Relaxed structures from a DFT study of a C dangling bond (backed by three Si, a C adatom over a second-layer C) near the interface of nitrided SiO2 on the polar faces of 4H-SiC

They can include metastable forms and reference structures, such as a clean host or a free molecule. Learned potentials proposed many of the starting structures, and made any amorphous part.

A periodic cell (C166H5N26O124Si244, charge -1), relaxed in HSE06:
565
Lattice="10.6704 11.089 0 -11.524 11.089 0 -0.4669 -0.38 26.8402" pbc="T T T"
C -3.532 11.789 0.562
C 7.563 11.789 0.562
C 3.289 7.289 0.704
C 0.205 7.943 0.692
C -9.49 13.15 0.73
C 1.606 13.15 0.733
C 2.863 18.38 0.707
C -0.221 19.033 0.696
C -0.965 2.938 0.822
C -4.76 6.516 0.766
C -1.392 14.028 0.823
C -5.187 17.606 0.766
C 1.216 5.058 0.885
N -2.722 8.785 0.912
N 8.376 8.786 0.913
N -5.689 9.565 0.895
N 5.407 9.566 0.895
N -0.55 10.969 0.922
N 10.546 10.969 0.922
C 0.79 16.148 0.887
N -1.849 5.822 1.031
N -8.644 10.248 0.966
N 2.453 10.249 0.966
N -6.514 12.465 0.951
N 4.582 12.466 0.951
N -4.426 14.696 0.996
N 6.67 14.696 0.996
N -7.327 15.372 0.998
N 3.769 15.373 0.999
N -2.275 16.912 1.032
Si -6.069 7.853 1.307
Si 5.027 7.854 1.306
Si 1.993 8.548 1.347
Si -1.049 9.286 1.316
Si -3.992 10.006 1.279
Si 7.105 10.007 1.279
Si -1.791 12.222 1.331
Si 9.305 12.222 1.33
Si -1.476 20.376 1.319
Si 0.768 3.331 1.445
Si 2.947 5.516 1.445
Si -3.05 7.075 1.423
Si -6.956 10.757 1.389
Si 4.141 10.758 1.389
Si -9.944 11.413 1.38
Si 1.153 11.412 1.382
Si -4.839 12.99 1.373
Si 6.257 12.99 1.373
Si -7.761 13.677 1.387
Si 3.336 13.678 1.388
Si 0.341 14.421 1.447
Si 2.521 16.606 1.447
Si -3.477 18.165 1.424
Si 1.566 19.638 1.351
Si -2.32 4.135 1.455
Si -0.16 6.248 1.485
Si -2.747 15.224 1.456
Si -5.68 15.866 1.458
Si 5.417 15.866 1.458
Si -0.587 17.338 1.488
C -6.104 7.773 3.217
C 4.994 7.773 3.215
C 1.993 8.496 3.241
C -0.97 9.238 3.224
C -3.967 10.03 3.203
C 7.13 10.03 3.203
C -1.839 12.222 3.23
C 9.258 12.222 3.23
C 1.566 19.586 3.244
C -1.397 20.327 3.226
C 0.748 3.333 3.308
C -2.265 4.087 3.317
C 2.884 5.564 3.309
C -0.119 6.288 3.333
C -3.119 7.057 3.294
C -6.954 10.733 3.27
C 4.143 10.733 3.27
C -9.944 11.468 3.266
C 1.153 11.468 3.267
C -4.811 12.945 3.26
C 6.286 12.945 3.26
C -7.809 13.68 3.277
C 3.288 13.68 3.278
C 0.321 14.423 3.31
C -2.691 15.177 3.318
C -5.666 15.918 3.319
C 5.43 15.918 3.32
C 2.457 16.654 3.312
C -0.546 17.377 3.336
C -3.545 18.146 3.295
Si 0.301 1.605 3.9
Si 2.455 3.829 3.927
Si -0.548 4.561 3.936
Si -3.539 5.329 3.937
Si 4.584 6.064 3.92
Si 1.591 6.787 3.921
Si -1.408 7.538 3.919
Si -4.398 8.299 3.876
Si 6.699 8.299 3.876
Si -7.388 9.006 3.881
Si 3.71 9.006 3.878
Si 0.723 9.738 3.886
Si -2.258 10.486 3.86
Si 8.839 10.487 3.862
Si -5.246 11.229 3.895
Si 5.851 11.23 3.896
Si -8.236 11.959 3.908
Si 2.861 11.959 3.908
Si -0.125 12.694 3.9
Si -3.115 13.441 3.906
Si 7.982 13.441 3.906
Si -6.095 14.179 3.913
Si 5.002 14.178 3.915
Si 2.029 14.919 3.929
Si -0.975 15.65 3.938
Si -3.966 16.418 3.937
Si 4.158 17.153 3.922
Si 1.165 17.877 3.924
Si -1.834 18.628 3.921
Si 0.296 20.828 3.888
C 0.301 1.607 5.786
C 2.449 3.835 5.805
C -0.547 4.569 5.81
C -3.539 5.326 5.812
C 4.582 6.064 5.801
C 1.589 6.792 5.805
C -1.409 7.538 5.8
C -4.402 8.284 5.779
C 6.696 8.284 5.779
C -7.386 9.004 5.783
C 3.711 9.004 5.781
C 0.727 9.736 5.779
C -2.261 10.48 5.762
C 8.837 10.48 5.763
C -5.248 11.227 5.792
C 5.85 11.228 5.792
C -8.233 11.963 5.797
C 2.864 11.963 5.797
C -0.126 12.697 5.787
C -3.111 13.44 5.794
C 7.987 13.44 5.794
C -6.09 14.183 5.797
C 5.007 14.183 5.799
C 2.022 14.924 5.808
C -0.973 15.659 5.813
C -3.965 16.415 5.813
C 4.155 17.153 5.804
C 1.162 17.881 5.809
C -1.835 18.628 5.803
C 0.301 20.826 5.782
Si 0.737 3.335 6.416
Si -2.262 4.084 6.414
Si 2.878 5.563 6.421
Si -0.127 6.304 6.416
Si -3.118 7.051 6.426
Si -6.102 7.785 6.427
Si 4.996 7.785 6.424
Si 2.009 8.513 6.428
Si -0.979 9.258 6.417
Si -3.968 9.999 6.414
Si 7.131 10 6.415
Si -6.956 10.73 6.422
Si 4.143 10.729 6.42
Si -9.942 11.46 6.408
Si 1.156 11.459 6.405
Si -1.833 12.198 6.401
Si 9.265 12.199 6.403
Si -4.816 12.949 6.425
Si 6.282 12.949 6.426
Si -7.795 13.69 6.419
Si 3.303 13.689 6.42
Si 0.311 14.424 6.417
Si -2.689 15.174 6.414
Si -5.67 15.913 6.428
Si 5.427 15.913 6.431
Si 2.451 16.653 6.424
Si -0.554 17.395 6.419
Si -3.544 18.141 6.426
Si 1.582 19.604 6.432
Si -1.405 20.349 6.421
C -1.405 1.105 8.277
C 0.738 3.337 8.291
C -2.269 4.091 8.28
C -5.248 4.822 8.314
C 2.881 5.563 8.293
C -0.132 6.31 8.286
C -3.115 7.047 8.314
C -6.104 7.779 8.314
C 4.996 7.78 8.31
C -9.09 8.514 8.326
C 2.007 8.513 8.319
C -0.977 9.262 8.306
C -3.969 9.996 8.304
C 7.13 9.997 8.305
C -6.957 10.728 8.315
C 4.142 10.728 8.313
C -9.939 11.455 8.283
C 1.159 11.454 8.281
C -1.833 12.193 8.276
C -4.816 12.952 8.309
C 6.282 12.953 8.311
C -7.788 13.694 8.291
C 3.308 13.693 8.294
C 0.312 14.427 8.294
C -2.695 15.18 8.282
C -5.673 15.912 8.311
C 2.453 16.653 8.299
C -0.558 17.401 8.291
C -3.54 18.137 8.315
C -1.402 20.353 8.311
Si -1.004 2.839 8.871
Si -3.962 3.594 8.942
Si 1.166 5.097 8.891
Si -1.827 5.805 8.936
Si -4.824 6.548 8.948
Si -2.683 8.774 8.942
Si 5.423 9.497 8.949
Si -11.638 10.989 8.945
Si -0.541 10.984 8.938
Si -3.536 11.719 8.937
Si 7.565 11.721 8.942
Si -6.526 12.457 8.944
Si 4.574 12.456 8.944
Si -9.486 13.168 8.892
Si 1.611 13.166 8.89
Si -1.43 13.927 8.868
Si -4.391 14.683 8.938
Si 0.739 16.187 8.893
Si -2.254 16.896 8.936
Si -5.249 17.637 8.945
Si -3.109 19.865 8.944
Si -7.808 7.282 8.962
Si 3.291 7.28 8.956
Si 0.294 8.023 8.952
Si -5.676 9.497 8.951
Si -8.667 10.24 8.964
Si 2.432 10.235 8.957
Si -7.377 15.416 8.95
Si 3.719 15.417 8.952
Si -0.133 19.114 8.957
C -1.015 2.839 10.712
C 1.169 5.111 10.743
C -9.472 13.157 10.744
C 1.62 13.155 10.747
C -1.437 13.925 10.713
C -3.956 3.601 10.831
C -1.824 5.803 10.829
C -4.822 6.546 10.838
C -2.681 8.782 10.831
C -5.682 9.486 10.847
C 5.418 9.487 10.844
C -11.63 10.999 10.845
C -0.534 10.993 10.839
C -3.533 11.724 10.83
C 7.568 11.727 10.834
C -6.529 12.457 10.832
C 4.568 12.456 10.835
C -4.382 14.688 10.828
C -7.371 15.418 10.849
C 0.74 16.199 10.75
C -2.249 16.892 10.833
C -5.244 17.636 10.836
C -3.106 19.872 10.833
C -7.817 7.273 10.864
C 3.284 7.272 10.851
C 0.281 8.02 10.85
C -8.675 10.235 10.87
C 2.426 10.23 10.863
C 3.719 15.418 10.855
C -0.146 19.11 10.862
Si 0.733 3.335 11.141
Si 0.307 14.424 11.141
Si -3.104 7.048 11.433
Si -1.813 12.233 11.437
Si -4.824 12.964 11.44
Si 6.278 12.966 11.443
Si -2.657 15.154 11.437
Si -3.531 18.141 11.434
Si -1.379 1.155 11.457
Si -2.225 4.069 11.452
Si -5.231 4.822 11.477
Si 2.849 5.54 11.486
Si -0.119 6.276 11.489
Si -6.11 7.753 11.495
Si 4.987 7.753 11.488
Si -9.112 8.502 11.49
Si 1.986 8.492 11.48
Si -0.976 9.279 11.476
Si -3.976 10.001 11.455
Si 7.123 10.006 11.455
Si -6.957 10.731 11.464
Si 4.141 10.726 11.462
Si -9.936 11.497 11.524
Si 1.164 11.481 11.505
Si -7.82 13.695 11.47
Si 3.279 13.689 11.462
Si -5.657 15.912 11.476
Si 2.418 16.632 11.491
Si -0.546 17.369 11.49
Si -1.403 20.378 11.48
C 0.734 3.328 12.855
C 0.308 14.418 12.864
C -1.36 1.186 13.348
C -3.098 7.06 13.291
C -3.985 10.012 13.338
C 7.114 10.016 13.337
C -1.795 12.261 13.332
C -4.837 12.977 13.306
C 6.258 12.978 13.308
C -3.521 18.153 13.296
C -2.189 4.062 13.361
C -5.198 4.832 13.385
C 2.838 5.507 13.396
C -0.128 6.262 13.415
C -6.129 7.723 13.414
C 4.975 7.723 13.403
C -9.13 8.489 13.373
C 1.97 8.48 13.358
C -0.984 9.312 13.383
C -6.959 10.716 13.351
C 4.137 10.709 13.351
C -7.832 13.71 13.364
C 3.259 13.701 13.367
C -2.618 15.141 13.352
C -5.613 15.923 13.386
C 2.395 16.593 13.425
C -0.555 17.344 13.441
C -1.409 20.411 13.386
C -9.932 11.521 13.499
C 1.164 11.501 13.493
Si -2.68 2.37 13.928
Si 2.187 3.751 13.911
Si -0.333 4.383 13.931
Si -3.436 5.332 13.915
Si -1.413 7.575 13.946
Si -7.413 8.988 13.927
Si 3.681 8.972 13.921
Si -2.291 10.553 13.945
Si 8.808 10.574 13.943
Si -5.268 11.255 13.942
Si 5.83 11.254 13.938
Si -0.068 12.928 13.887
Si -3.117 13.449 13.92
Si 1.784 14.826 13.878
Si -0.799 15.473 13.89
Si -3.859 16.425 13.916
Si 0.383 1.907 13.974
Si 4.548 5.962 14.04
Si -4.394 8.264 13.963
Si 6.7 8.27 13.96
Si -8.192 11.993 14.003
Si 2.907 11.975 14
Si -6.109 14.219 13.982
Si 4.995 14.217 13.984
Si -1.845 18.682 13.953
Si -6.547 5.961 14.051
Si 1.569 6.71 14.057
Si 0.724 9.726 14.068
Si -10.376 9.763 14.067
Si 1.139 17.827 14.08
C 0.308 14.39 15.175
C 0.803 3.434 15.324
H -4.384 8.265 15.442
H 6.713 8.262 15.44
O -3.208 5.479 15.532
O -7.612 8.938 15.549
O 3.48 8.895 15.539
O -3.558 16.552 15.528
O -2.727 2.198 15.565
O -2.546 10.746 15.578
O 8.544 10.741 15.578
O -7.874 12.055 15.622
O 3.21 12.058 15.622
O -3.13 13.285 15.559
O 4.555 5.678 15.681
N -1.603 7.767 15.656
N -5.22 11.51 15.683
N 5.87 11.5 15.68
N -6.147 14.199 15.745
N 4.939 14.192 15.746
O 4.111 16.756 15.691
N -2.014 18.875 15.666
N 1.629 6.736 15.827
N 0.749 9.38 15.806
N 0.31 20.521 15.812
N 1.203 17.89 15.86
Si -3.601 11.851 16.182
Si 7.492 11.85 16.182
Si -8.969 8.445 16.284
Si 2.128 8.364 16.273
Si -6.469 12.564 16.282
Si 4.628 12.552 16.28
H 0.293 14.362 16.263
Si -2.152 6.325 16.422
Si -2.533 17.421 16.424
O -0.83 5.415 16.703
Si -0.584 8.702 16.693
Si -6.516 15.588 16.722
Si 4.573 15.577 16.729
O -1.165 16.543 16.698
Si -1.042 19.875 16.693
Si 0.601 6.104 17.119
Si 0.182 17.356 17.173
O -5.003 5.172 17.721
O -2.926 6.808 17.731
O 0.07 7.581 17.671
O -5.394 16.272 17.691
O -3.302 17.87 17.744
O -0.398 18.78 17.719
O -8.517 8.441 17.815
O 2.615 8.372 17.793
O -1.256 9.624 17.84
O 7.472 11.949 17.763
O -3.604 11.959 17.763
O -7.581 15.032 17.849
O 3.481 15.003 17.831
O -1.74 20.789 17.829
O -6.623 12.611 17.898
O 4.474 12.598 17.897
Si -4.247 6.353 18.518
Si -4.647 17.436 18.513
O 1.137 5.577 18.593
O 0.724 16.753 18.604
O -5.178 7.666 18.708
O 5.955 7.665 18.706
Si -7.529 13.68 18.745
Si 3.551 13.653 18.737
O 0.263 0.671 18.847
O -0.189 11.734 18.853
O 2.071 13.039 18.925
O -9.003 13.081 18.979
Si -1.087 10.426 19.22
Si 10.006 10.482 19.22
Si 2.45 8.817 19.315
Si -8.648 8.867 19.35
O -5.099 10.341 19.295
O 6.014 10.326 19.31
O 2.022 10.377 19.313
Si -3.904 11.442 19.251
Si 7.181 11.456 19.257
O -9.052 10.428 19.378
Si 1.279 11.797 19.541
Si -9.815 11.846 19.568
Si -5.588 8.846 19.735
Si 5.512 8.832 19.736
O -2.553 10.742 19.742
O 8.557 10.825 19.772
O -3.668 5.808 19.919
O -4.08 16.889 19.919
Si 0.668 6.338 19.979
O 1.414 7.802 20.046
O -7.175 8.788 19.995
O 3.922 8.777 19.974
Si 0.25 17.47 20.02
O -0.97 6.187 20.1
O -4.076 12.778 20.141
O 6.961 12.793 20.132
O -1.385 17.294 20.122
O 0.989 18.932 20.082
O 4.152 13.847 20.218
O -6.894 13.87 20.215
O -0.387 9.806 20.585
O -0.819 20.919 20.573
Si -2.304 5.496 20.729
Si -2.72 16.588 20.74
O -2.199 3.867 20.839
O -2.595 14.961 20.84
O -4.888 8.483 21.137
O 6.182 8.462 21.152
O 1.024 11.928 21.15
O -10.11 11.969 21.173
Si -3.205 2.69 21.321
Si -3.597 13.777 21.327
O 1.17 5.661 21.378
O 0.759 16.762 21.394
Si -6.391 13.691 21.731
Si 4.677 13.682 21.732
Si -10.896 10.698 21.83
Si 0.217 10.68 21.83
O -4.969 14.456 21.876
O 6.092 14.459 21.872
O -2.533 6.091 22.207
O -3.462 10.415 22.169
O 7.617 10.399 22.16
O -6.076 12.157 22.17
O 4.998 12.152 22.177
O -2.96 17.18 22.217
O -2.485 1.827 22.492
Si -4.47 9.209 22.497
Si 6.608 9.199 22.504
O -2.875 12.927 22.506
O -0.577 0.076 22.778
O -9.847 9.934 22.805
O 1.258 9.919 22.814
O -0.98 11.174 22.773
O -7.518 14.201 22.755
O 3.549 14.198 22.752
Si 1.287 5.772 22.977
Si -2.538 11.426 23.009
Si 8.534 11.417 22.999
Si 0.862 16.869 22.997
O -5.744 9.817 23.274
O 5.343 9.816 23.288
O -3.742 8.14 23.416
O 7.341 8.134 23.425
O 1.846 4.362 23.505
Si -3.36 6.588 23.478
O 2.33 6.91 23.453
Si -6.226 11.325 23.548
O 1.408 15.458 23.529
Si -3.792 17.674 23.486
O 1.91 18.004 23.461
Si 4.861 11.324 23.559
O -4.697 5.698 23.685
O -0.091 6.097 23.75
O -5.125 16.779 23.689
O -0.52 17.201 23.754
O -7.786 11.295 23.881
O 3.304 11.291 23.902
Si 3.189 3.66 24.023
Si 2.755 14.75 24.032
Si -9.061 10.364 24.159
Si 2.032 10.354 24.174
O -2.892 11.11 24.575
O 8.182 11.103 24.566
O -6.516 7.315 24.683
O 4.575 7.31 24.675
O 4.192 4.681 24.776
Si -5.806 5.863 24.835
Si 5.287 5.861 24.835
O -2.452 6.526 24.794
Si -8.11 7.524 24.798
Si 2.98 7.513 24.792
O -5.373 11.957 24.793
O 5.713 11.966 24.799
O 3.769 15.77 24.771
O -2.882 17.617 24.801
O 2.547 9.042 24.937
O -8.543 9.054 24.926
Si -0.969 6.043 25.105
O -10.002 11.232 25.136
O 1.087 11.227 25.142
O -8.88 13.634 25.064
O 2.216 13.633 25.072
Si -1.398 17.136 25.11
O -0.046 2.167 25.235
O -0.474 13.256 25.236
O -2.816 2.36 25.369
O -3.244 13.453 25.372
O -1.119 4.468 25.493
Si -3.913 11.953 25.526
Si 7.177 11.953 25.525
O -1.543 15.559 25.491
Si 1.433 1.661 25.693
Si 1.003 12.747 25.697
Si -1.358 2.909 25.846
Si -1.784 14.001 25.847
O 2.546 6.707 26.14
O -0.3 7.137 26.139
O 2.118 17.807 26.143
O -0.728 18.228 26.143
O -4.998 5.873 26.225
O -5.426 16.966 26.225
H 0.79 4.683 26.636
H 0.362 15.774 26.639
